Relaxed structures from a DFT study of an O vacancy near the interface of amorphous Al2O3 on amorphous InGaZn4O7

They can include metastable forms and reference structures, such as a clean host or a free molecule. Learned potentials proposed many of the starting structures, and made any amorphous part.

A periodic cell (Al104Ga22In22O309Zn88), relaxed in HSE06:
545
Lattice="11 11 0 -11 11 0 0 0 25.5228" pbc="T T T"
Zn 3.587 4.384 0.019
Al -7.375 12.348 0.033
Al 3.627 12.357 0.018
Zn 3.608 15.431 0.033
O -2.449 7.771 0.113
Zn 0.532 12.323 0.125
Zn 0.563 1.356 0.175
O -5.487 14.824 0.151
O 5.608 15.067 0.158
O -2.434 18.746 0.165
Al -0.325 4.599 0.322
Zn 2.256 6.968 0.336
Al -0.298 15.595 0.345
Zn -0.486 7.915 0.397
Zn 5.103 8.63 0.358
Zn -5.927 8.656 0.365
Ga -4.317 11.543 0.443
Zn 2.232 17.994 0.379
Zn -0.477 18.911 0.416
Ga 6.652 11.489 0.481
O 7.006 9.72 0.559
O -3.971 9.769 0.579
In -3.406 16.815 0.621
In -3.482 5.804 0.656
O 3.212 8.843 0.752
O -7.806 8.862 0.771
Zn -2.366 13.327 1.345
O 3.012 5.614 1.404
O -5.008 7.228 1.389
O 6.031 7.189 1.406
Zn 8.632 13.266 1.419
O 3.003 16.625 1.426
O -7.044 12.856 1.689
O 3.992 12.886 1.671
O -0.547 1.556 1.822
O -0.559 12.561 1.8
O -3.216 15.011 2.028
O -3.205 3.934 2.075
O -0.121 4.488 2.102
O 0.884 7.613 2.087
In -3.252 8.444 2.093
In 7.757 8.446 2.099
O 6.867 12.343 2.092
O -4.11 12.389 2.061
O -0.136 15.497 2.133
O 0.881 18.607 2.086
In -5.27 14.202 2.25
In 5.751 14.201 2.263
Zn -6.533 6.535 2.379
Zn 4.476 6.52 2.365
O -2.428 6.547 2.481
Zn 1.376 5.707 2.551
Zn -8.633 8.909 2.621
Zn 2.397 8.91 2.587
Zn 1.374 16.707 2.579
O -2.287 17.615 2.568
Zn -0.295 10.902 2.749
Zn 10.742 10.9 2.806
O -1.448 9.338 2.927
O -1.46 20.378 2.93
O -9.306 10.692 3.039
O 1.689 10.696 3.021
Ga 3.073 11.983 3.021
Zn 0.343 2.806 3.15
Ga -7.935 11.962 3.051
Zn 0.338 13.79 3.136
O 4.873 4.873 3.3
O 4.899 15.885 3.296
Zn -0.527 18.688 3.516
In -2.054 4.835 3.62
Zn -0.442 7.735 3.559
O -7.196 7.923 3.622
O 3.809 7.915 3.608
O -4.025 9.585 3.619
O 6.958 9.574 3.62
In -2.041 15.826 3.624
O 2.188 2.456 3.792
O -6.575 11.024 3.837
O 4.395 11.026 3.836
Zn 6.305 11.634 3.846
Zn -4.666 11.655 3.82
O 2.192 13.459 3.773
O -5.414 13.543 4.343
O 1.967 5.481 4.432
Zn 5.311 8.917 4.443
Zn -5.701 8.955 4.432
O 5.551 13.548 4.355
O 1.976 16.458 4.447
In 3.436 3.871 4.63
Ga -2.347 10.009 4.577
Ga 8.642 10.003 4.577
In 3.463 14.861 4.618
O -0.777 3.417 4.678
O -0.716 11.16 4.749
O -0.78 14.382 4.681
Zn -5.222 5.722 4.833
O 10.274 11.158 4.789
Zn -5.236 16.706 4.826
O 0.919 19.368 4.847
O 0.954 8.411 4.887
O -1.027 6.332 4.965
O -1.022 17.285 5.038
Zn 2.631 7.322 5.077
Zn 1.063 10.369 5.09
Zn 2.612 18.317 5.076
O -3.397 5.025 5.283
Zn -10.006 10.306 5.251
O -3.315 11.422 5.343
O 7.669 11.414 5.346
O -3.41 16.015 5.263
O -4.637 7.378 5.551
O 6.345 7.357 5.561
In 0.391 4.851 5.722
Zn -6.728 11.476 5.72
Zn 4.25 11.456 5.728
In 0.401 15.816 5.736
O -2.072 19.61 5.747
O -2.057 8.637 5.772
Ga -2.861 6.871 5.896
Zn -1.57 12.547 5.918
Zn 9.416 12.528 5.943
Ga -2.875 17.852 5.898
O -6.354 15.632 6.077
O 4.652 15.645 6.077
O -5.905 9.744 6.195
O 5.096 9.737 6.187
O -8.581 11.233 6.205
O 2.395 11.208 6.212
In -4.54 14.216 6.173
In 6.45 14.217 6.181
In -0.243 7.971 6.605
In -0.26 18.914 6.58
O 1.804 3.597 6.668
O 1.81 14.574 6.683
O 3.248 18.734 6.848
O 3.251 7.726 6.854
Zn -4.357 10.809 6.903
Zn 6.631 10.807 6.908
Zn 1.521 1.672 7.024
O -5.619 12.46 7.019
O 5.364 12.455 7.015
Zn 1.52 12.652 7.051
O 8.185 13.447 7.144
O -2.805 13.452 7.141
Zn -5.666 8.134 7.227
Zn 5.321 8.135 7.238
O 0.555 6.171 7.404
Zn -8.221 9.594 7.445
O 0.571 17.154 7.424
O 0.73 20.484 7.438
Zn 2.748 9.581 7.466
O -0.295 1.473 7.598
O 0.753 9.418 7.603
O -0.302 12.461 7.599
O -2.26 6.913 7.72
O -2.26 17.913 7.721
Zn 4.69 5.12 7.966
Zn 4.689 16.119 7.968
Zn 2.319 6.798 8.247
O -4.736 15.048 8.179
O 6.26 15.044 8.186
Zn 2.333 17.788 8.237
O -4.227 9.655 8.447
Ga 1.974 3.84 8.524
O -5.394 6.759 8.534
O 5.606 6.759 8.541
O 6.768 9.655 8.451
Zn -1.299 13.856 8.549
Ga 1.975 14.833 8.536
Zn -1.292 2.861 8.551
Zn -6.761 12.188 8.574
Zn 4.24 12.18 8.583
Zn 0.044 21.826 8.641
Zn 0.037 10.837 8.67
Zn -3.683 5.633 8.826
Zn -4.007 13.372 8.8
Zn 6.997 13.373 8.809
Zn -3.686 16.632 8.836
O -7.16 10.305 8.924
O 3.839 10.298 8.926
O -8.441 13.124 8.893
O 2.562 13.119 8.909
Zn -0.746 5.726 8.954
Zn -0.744 16.72 8.96
O 3.121 5.125 9.109
In -2.663 8.52 9.132
In 8.328 8.515 9.134
O 3.124 16.122 9.117
O -2.207 4.471 9.345
O -2.207 15.471 9.347
O 0.402 4.019 9.423
O 0.401 15.009 9.429
O -1.499 10.13 9.716
O 9.511 10.123 9.696
O 2.389 7.72 9.885
O -5.317 12.412 9.933
O 5.689 12.408 9.936
O 2.353 18.746 9.854
Zn -5.293 10.245 10.09
Zn 5.708 10.242 10.099
O -2.442 13.046 10.081
O 8.566 13.044 10.081
O -9.824 10.961 10.249
O -0.535 7.118 10.278
O 1.176 10.973 10.278
O -0.541 18.119 10.28
O -3.451 7.099 10.409
Zn -5.46 7.279 10.399
Zn 5.531 7.278 10.406
O -3.456 18.096 10.415
In -8.147 9.614 10.691
In 2.852 9.613 10.696
Ga -2.438 11.379 10.835
Ga 8.573 11.37 10.822
In -8.857 12.691 10.976
In 2.15 12.693 10.997
Ga -2.572 3.679 11.112
Ga 1.101 7.261 11.077
Ga -2.578 14.68 11.112
Ga 1.098 18.263 11.071
Zn 3.472 5.108 11.233
O -6.235 8.843 11.239
O 4.77 8.847 11.25
Zn 3.478 16.103 11.236
Zn 0.409 4.401 11.392
Zn -0.214 9.977 11.414
O -3.832 10.4 11.384
O 7.184 10.39 11.377
Ga -5.599 13.473 11.398
Ga 5.409 13.466 11.404
O -4.396 14.894 11.363
O 6.61 14.888 11.365
Zn 0.407 15.402 11.392
Zn -0.21 20.967 11.401
O -7.3 14.182 11.494
O 3.71 14.181 11.51
Zn -2.009 6.959 11.729
Zn -2.013 17.957 11.735
O -7.526 11.315 11.826
O 3.49 11.314 11.827
O -1.4 4.932 11.851
O -6.047 6.144 11.946
O -1.402 15.929 11.855
O 4.947 6.144 11.953
O 1.711 5.767 12.065
O 1.2 8.814 12.051
O 1.715 16.77 12.056
O 1.203 19.812 12.051
O 0.729 2.655 12.158
O -1.211 11.432 12.182
O 9.801 11.426 12.168
O 0.73 13.662 12.169
O -1.592 8.652 12.66
O -1.591 19.652 12.659
Zn -4.527 5.295 12.786
Zn -4.533 16.295 12.79
O -2.535 2.633 12.901
O -2.546 13.632 12.896
Zn -6.269 7.852 12.98
Zn 4.734 7.854 12.989
Zn -3.25 9.589 13.033
Zn 7.749 9.585 13.037
Ga -0.808 1.969 13.125
O -5.381 12.636 13.14
O 5.634 12.628 13.142
Ga -0.815 12.98 13.136
Al -6.893 11.538 13.425
Al 4.12 11.532 13.429
O -3 6.238 13.621
O -3.002 17.236 13.622
Zn 0.027 8.581 13.701
Zn 0.025 19.577 13.702
Zn -1.33 5.287 13.803
Zn -1.34 16.275 13.808
O 3.012 7.539 13.898
O 3.01 18.537 13.891
Al 2.012 6.075 14.044
Al 2.009 17.074 14.041
O -4.66 8.329 14.107
O 6.343 8.328 14.118
Ga -3.889 13.416 14.123
Ga 7.118 13.417 14.125
Zn -6.694 14.254 14.094
Zn 4.307 14.252 14.087
Zn 1.56 2.699 14.16
O 2.731 4.436 14.246
O 0.23 6.675 14.248
Zn 1.564 13.69 14.161
O 2.72 15.43 14.241
O 0.223 17.663 14.242
O -6.778 9.99 14.348
O -7.821 12.664 14.296
O 3.187 12.663 14.29
O 6.182 15.062 14.344
O 0.187 1.25 14.434
O -0.448 3.745 14.402
O 4.229 9.989 14.354
O 0.199 12.245 14.424
O -0.483 14.722 14.416
O -4.816 15.064 14.352
O -3.789 10.642 14.619
O 7.215 10.636 14.627
O 1.239 9.63 14.856
O 1.237 20.63 14.855
Al -3.434 7.319 14.977
Al -8.147 8.922 14.957
Al 2.857 8.925 14.964
Al -3.434 18.311 14.984
Al -5.211 9.763 15.253
Al 5.792 9.761 15.27
Al -10.637 11.005 15.574
Al 0.367 11.006 15.568
O -3.211 12.884 15.779
O 7.794 12.886 15.782
O -1.969 7.833 15.854
O -1.964 18.823 15.857
O 4.346 5.691 16.027
O 1.827 6.011 16.004
O -1.288 10.425 15.96
O 9.712 10.421 15.982
Al -2.877 11.178 15.996
Al 8.124 11.18 16.001
O 4.341 16.687 16.008
O 1.826 17.016 15.998
Al -0.239 3.786 16.12
Al 0.196 6.712 16.071
Al -0.255 14.757 16.133
Al 2.956 15.434 16.148
Al -5.106 15.774 16.07
Al 5.887 15.771 16.06
Al 0.183 17.701 16.066
Al 2.962 4.443 16.161
O -4.184 6.371 16.236
O -6.417 14.245 16.171
O 4.587 14.241 16.171
O -4.187 17.369 16.241
O 1.493 3.266 16.275
O 1.484 14.257 16.273
O -0.902 5.429 16.595
O -7.828 8.406 16.602
O 3.175 8.425 16.611
O -5.678 11.161 16.565
O 5.331 11.163 16.573
O -0.898 16.407 16.603
O -4.641 8.899 16.695
O 6.353 8.895 16.716
O -3.614 4.157 16.978
Al -1.268 8.971 16.967
O -3.611 15.147 16.997
Al -1.277 19.959 16.985
O 0.327 8.188 17.086
O -10.095 11.55 17.072
O 0.893 11.55 17.071
Al -6.172 12.78 17.115
Al 4.839 12.782 17.129
O 0.321 19.181 17.077
O -1.153 2.883 17.249
O -1.165 13.854 17.273
Al 3.51 6.497 17.418
Al 3.489 17.495 17.394
Al 1.613 2.009 17.543
Al -2.471 5.379 17.531
Al 1.613 13.002 17.546
Al -3.049 13.521 17.54
Al 7.959 13.544 17.534
Al -2.452 16.351 17.557
O -3.264 11.002 17.741
O 7.732 11.004 17.742
Al -4.595 7.457 17.785
Al 6.425 7.45 17.807
Al 1.906 19.641 17.841
O 3.068 4.731 17.947
Al 1.917 8.663 17.858
O 3.056 15.731 17.926
Al -4.921 10.245 17.975
Al 6.077 10.24 17.993
O -7.721 12.532 17.952
O 3.281 12.537 17.954
O -4.846 13.325 18.211
O 6.165 13.343 18.223
O -5.993 6.558 18.424
O 5.022 6.562 18.45
O -3.232 6.609 18.573
O 2.426 7.203 18.636
O -3.218 17.583 18.576
O 2.402 18.184 18.632
O -1.498 9.435 18.67
O -1.523 20.426 18.686
O -8.8 10.027 18.843
O 2.185 10.065 18.85
O 1.087 2.948 18.938
O 1.081 13.94 18.939
Al -0.81 3.08 19.101
O -1.858 4.569 19.087
O -5.036 8.816 19.061
O 6.001 8.817 19.096
O -2.247 12.886 19.121
O 8.792 12.896 19.089
Al -0.819 14.045 19.134
O -1.83 15.561 19.11
Al 8.933 11.137 19.245
Al -7.686 11.33 19.249
O -5.927 11.112 19.342
Al -2.054 11.126 19.291
O 5.079 11.128 19.335
Al 3.319 11.344 19.266
Al 2.505 4.191 19.499
Al 2.499 15.18 19.469
Al -5.264 14.101 19.715
Al 5.725 14.106 19.733
Al -0.951 8.459 20.013
O -4.555 4.702 20.059
O 1.14 5.31 20.069
Al -2.829 5.63 20.137
Al -5.818 5.938 20.064
Al 5.191 5.933 20.09
O 0.764 8.438 20.145
O -7.057 14.11 20.115
O 3.932 14.133 20.094
O -4.552 15.689 20.064
O 1.145 16.264 20.107
Al -1.019 19.503 20.092
Al -2.816 16.603 20.166
O 0.71 19.397 20.154
Al 2.05 6.97 20.342
O 10.673 11.256 20.277
Al 2.018 17.948 20.339
O -1.602 6.946 20.431
Al -9.828 10.132 20.431
Al 1.129 10.206 20.441
O -0.405 11.285 20.351
Al -5.991 8.655 20.537
O -1.711 18.004 20.492
O 3.571 5.577 20.65
Al 5.066 8.64 20.586
O -3.267 10.716 20.565
O 7.751 10.824 20.567
O 3.57 16.602 20.642
O -8.558 11.411 20.788
O 2.428 11.447 20.796
O -0.483 3.05 20.944
Al -4.895 11.346 20.861
Al 6.097 11.364 20.874
O 3.342 8.32 20.983
O -7.706 8.359 20.967
O -0.498 14.006 20.971
O -5.084 13.063 21.132
O 5.865 7.145 21.208
O -5.158 7.178 21.16
O 5.866 13.083 21.16
Al 0.554 4.388 21.418
Al 0.604 15.285 21.436
O -1.438 9.129 21.592
Al -0.261 1.446 21.663
O -5.669 9.959 21.67
O 5.301 9.995 21.665
O -1.478 20.204 21.666
Al -6.713 13.622 21.841
Al -0.479 12.444 21.854
Al 4.191 13.672 21.855
O 2.158 3.78 22.043
O -2.665 5.626 22.032
O -2.573 16.473 22.037
O 1.829 6.654 22.14
Al -1.937 7.314 22.142
O 2.247 14.714 22.06
O 1.847 17.649 22.142
Al -2.883 10.009 22.193
Al 8.409 10.511 22.232
Al -1.971 18.225 22.225
O -10.031 10.048 22.364
O 0.946 10.087 22.365
Al 3.279 5.329 22.513
O 9.235 12.148 22.532
Al 3.303 16.366 22.505
Al -8.652 11.317 22.575
Al 2.317 11.355 22.582
Al -8.038 8.089 22.739
Al 2.985 8.072 22.747
O -7.024 12.134 22.748
O -3.381 8.19 22.802
O 3.931 12.169 22.779
O -6.288 15.061 22.822
O 4.73 15.126 22.805
O 1.07 1.614 22.919
O -0.247 4.868 22.939
Al -5.029 7.293 23.026
O 7.643 7.867 23.039
O -4.098 11.276 22.952
O 6.833 11.35 22.985
O 1.02 12.626 23
O -0.146 15.758 22.982
O -6.776 6.873 23.15
Al 5.973 7.18 23.098
O 4.205 6.817 23.175
Al -2.059 4.644 23.338
O -0.591 7.517 23.294
Al -0.383 9.343 23.349
Al -1.999 15.447 23.321
O -0.549 18.474 23.265
Al -0.396 20.296 23.35
Al -5.934 10.586 23.379
Al 5.056 10.574 23.377
Al -2.854 12.555 23.445
O -3.432 14.29 23.399
O 7.564 14.424 23.374
O -7.725 9.85 23.483
O 3.255 9.852 23.477
Al 7.887 12.696 23.532
Al 0.81 6.374 23.646
Al 0.838 17.346 23.654
Al 1.645 3.267 23.761
O -2.033 9.997 23.835
Al 1.662 14.29 23.799
O 8.948 9.94 23.891
Al 6.072 15.312 23.949
Al -4.927 15.143 23.991
O 2.27 5.093 24.086
O -4.383 5.979 24.107
O -5.204 8.877 24.104
O 5.763 8.858 24.072
O 2.307 16.111 24.079
O 1.926 7.883 24.21
O -4.483 16.825 24.217
O 1.944 18.874 24.219
Al 7.697 8.872 24.543
Al -3.299 8.948 24.589
O -7.996 13.728 24.752
O 3.072 13.773 24.758
Al -8.89 9.576 24.992
Al 2.123 9.584 24.989
O 0.371 3.178 25.066
O -1.941 4.773 25.119
O 0.292 9.567 25.068
O -5.937 11.426 25.06
O 5.051 11.411 25.071
O -1.899 15.703 25.105
O 0.289 20.537 25.063
O -2.892 12.422 25.218
O 0.461 14.19 25.157
O 7.998 12.5 25.255
O 0.342 6.165 25.413
O 0.353 17.158 25.419
O -8.826 11.325 25.476
O 2.187 11.332 25.496
